Relaxed surfaces of PdBi (P63/mmc)

Miller indices refer to the conventional cell with roughly a = 4.2 Å, c = 5.7 Å. A slab's termination, or an adsorbate's site, needn't be the most stable one. Unless it was free, the lattice is the bulk crystal's, which may come from another functional.

A (11-20) slab (8 Bi and 8 Pd atoms), relaxed in r2SCAN:
16
Lattice="5.7476 0 0 0 7.3862 0 0 0 20.8567" pbc="T T F"
Bi 4.311 2.376 7.231
Bi 1.437 5.01 7.231
Pd 0 0 7.493
Pd 2.874 0 7.493
Pd 0 3.693 9.254
Pd 2.874 3.693 9.254
Bi 1.437 1.26 9.429
Bi 4.311 6.126 9.429
Bi 4.311 2.433 11.427
Bi 1.437 4.954 11.427
Pd 0 0 11.603
Pd 2.874 0 11.603
Pd 0 3.693 13.364
Pd 2.874 3.693 13.364
Bi 1.437 1.317 13.626
Bi 4.311 6.069 13.626

A (11-20) slab with H added as an adsorbate (16 Bi, 1 H and 16 Pd atoms), relaxed in r2SCAN with the first 16 atoms held:
33
Lattice="5.7476 7.3862 0 -5.7476 7.3862 0 0 0 20.8567" pbc="T T F"
Bi -1.437 2.376 5.981
Bi 1.437 5.01 5.981
Bi -1.437 9.762 5.981
Bi 1.437 12.397 5.981
Pd 0 0 6.243
Pd -2.874 7.386 6.243
Pd 0 7.386 6.243
Pd 2.874 7.386 6.243
Pd -2.874 3.693 8.004
Pd 0 3.693 8.004
Pd 2.874 3.693 8.004
Pd 0 11.079 8.004
Bi -1.437 6.126 8.179
Bi 4.311 6.126 8.179
Bi -4.311 8.647 8.179
Bi 1.437 8.647 8.179
Bi -1.437 2.357 10.084
Bi -1.437 9.795 10.136
Bi 1.429 4.936 10.189
Bi 1.444 12.322 10.189
Pd -2.868 7.37 10.342
Pd -0.006 7.37 10.342
Pd 2.869 7.35 10.387
Pd 0.004 14.736 10.387
Pd -0.029 3.584 12.147
Pd -2.883 11.014 12.088
Pd 0.009 11.014 12.088
Pd 2.903 10.97 12.147
Bi 4.311 6.01 12.394
Bi -1.437 6.077 12.371
Bi -4.278 8.621 12.409
Bi 1.404 8.621 12.409
H -1.437 3.06 12.99

A (11-20) slab with H added as an adsorbate (16 Bi, 1 H and 16 Pd atoms), relaxed in r2SCAN with the first 16 atoms held:
33
Lattice="5.7476 7.3862 0 -5.7476 7.3862 0 0 0 20.8567" pbc="T T F"
Bi -1.437 2.376 5.981
Bi 1.437 5.01 5.981
Bi -1.437 9.762 5.981
Bi 1.437 12.397 5.981
Pd 0 0 6.243
Pd -2.874 7.386 6.243
Pd 0 7.386 6.243
Pd 2.874 7.386 6.243
Pd -2.874 3.693 8.004
Pd 0 3.693 8.004
Pd 2.874 3.693 8.004
Pd 0 11.079 8.004
Bi -1.437 6.126 8.179
Bi 4.311 6.126 8.179
Bi -4.311 8.647 8.179
Bi 1.437 8.647 8.179
Bi -1.452 2.442 10.156
Bi 1.452 4.945 10.156
Bi -1.456 9.809 10.182
Bi 1.456 12.35 10.182
Pd -0.005 0.009 10.372
Pd -2.874 7.386 10.362
Pd 0.005 7.378 10.372
Pd 2.874 7.386 10.379
Pd -2.859 3.71 12.128
Pd 2.859 3.677 12.128
Pd 0 11.079 12.095
Pd 0 3.693 12.179
Bi -1.414 6.105 12.429
Bi 4.315 6.068 12.395
Bi -4.333 8.668 12.429
Bi 1.433 8.704 12.395
H 0 3.693 13.766

A (11-20) slab with S added as an adsorbate (16 Bi, 16 Pd and 1 S atoms), relaxed in r2SCAN with the first 16 atoms held:
33
Lattice="5.7476 7.3862 0 -5.7476 7.3862 0 0 0 20.8567" pbc="T T F"
Bi -1.437 2.376 5.981
Bi 1.437 5.01 5.981
Bi -1.437 9.762 5.981
Bi 1.437 12.397 5.981
Pd 0 0 6.243
Pd -2.874 7.386 6.243
Pd 0 7.386 6.243
Pd 2.874 7.386 6.243
Pd -2.874 3.693 8.004
Pd 0 3.693 8.004
Pd 2.874 3.693 8.004
Pd 0 11.079 8.004
Bi -1.437 6.126 8.179
Bi 4.311 6.126 8.179
Bi -4.311 8.647 8.179
Bi 1.437 8.647 8.179
Bi -1.437 9.854 10.082
Bi -1.437 2.387 10.205
Bi 1.353 4.917 10.183
Bi 1.521 12.303 10.183
Pd 2.884 7.284 10.332
Pd -2.879 7.453 10.345
Pd 0.005 7.453 10.345
Pd -0.01 14.671 10.332
Pd -2.918 10.967 12.045
Pd 0.044 10.967 12.045
Pd 0.017 3.574 12.231
Pd 2.857 10.96 12.231
Bi 4.311 5.927 12.358
Bi -4.428 8.559 12.427
Bi 1.554 8.559 12.427
Bi -1.437 7.315 12.76
S -1.437 4.828 13.52

A (11-20) slab with S added as an adsorbate (16 Bi, 16 Pd and 1 S atoms), relaxed in r2SCAN with the first 16 atoms held:
33
Lattice="5.7476 7.3862 0 -5.7476 7.3862 0 0 0 20.8567" pbc="T T F"
Bi -1.437 2.376 5.981
Bi 1.437 5.01 5.981
Bi -1.437 9.762 5.981
Bi 1.437 12.397 5.981
Pd 0 0 6.243
Pd -2.874 7.386 6.243
Pd 0 7.386 6.243
Pd 2.874 7.386 6.243
Pd -2.874 3.693 8.004
Pd 0 3.693 8.004
Pd 2.874 3.693 8.004
Pd 0 11.079 8.004
Bi -1.437 6.126 8.179
Bi 4.311 6.126 8.179
Bi -4.311 8.647 8.179
Bi 1.437 8.647 8.179
Bi -1.467 2.365 10.102
Bi -1.463 9.821 10.151
Bi 1.391 12.328 10.183
Bi 1.308 4.912 10.286
Pd -2.822 7.355 10.338
Pd 0.055 7.466 10.33
Pd 2.889 7.278 10.416
Pd -5.707 7.38 10.374
Pd -2.871 3.812 12.108
Pd 0.036 10.894 12.109
Pd -2.882 11.016 12.111
Pd -0.049 3.432 12.245
Bi -1.291 6.086 12.345
Bi 4.421 5.97 12.394
Bi -4.234 8.547 12.451
Bi 1.754 8.629 12.578
S -1.711 2.471 13.652

A (11-20) slab (16 Bi and 16 Pd atoms), relaxed in r2SCAN with the first 16 atoms held:
32
Lattice="5.7476 7.3862 0 -5.7476 7.3862 0 0 0 20.8567" pbc="T T F"
Bi -1.437 2.376 5.981
Bi 1.437 5.01 5.981
Bi -1.437 9.762 5.981
Bi 1.437 12.397 5.981
Pd 0 0 6.243
Pd -2.874 7.386 6.243
Pd 0 7.386 6.243
Pd 2.874 7.386 6.243
Pd -2.874 3.693 8.004
Pd 0 3.693 8.004
Pd 2.874 3.693 8.004
Pd 0 11.079 8.004
Bi -1.437 6.126 8.179
Bi 4.311 6.126 8.179
Bi -4.311 8.647 8.179
Bi 1.437 8.647 8.179
Bi -1.437 2.438 10.172
Bi 1.438 4.976 10.154
Bi -1.437 9.823 10.171
Bi 1.436 12.363 10.154
Pd -0.001 0.014 10.366
Pd -2.876 7.4 10.365
Pd 0.002 7.4 10.365
Pd 2.874 7.4 10.366
Pd -2.874 3.724 12.091
Pd 0 3.724 12.091
Pd 2.873 3.72 12.091
Pd 0.001 11.106 12.091
Bi -1.437 6.101 12.393
Bi 4.311 6.095 12.394
Bi -4.313 8.726 12.389
Bi 1.44 8.726 12.389
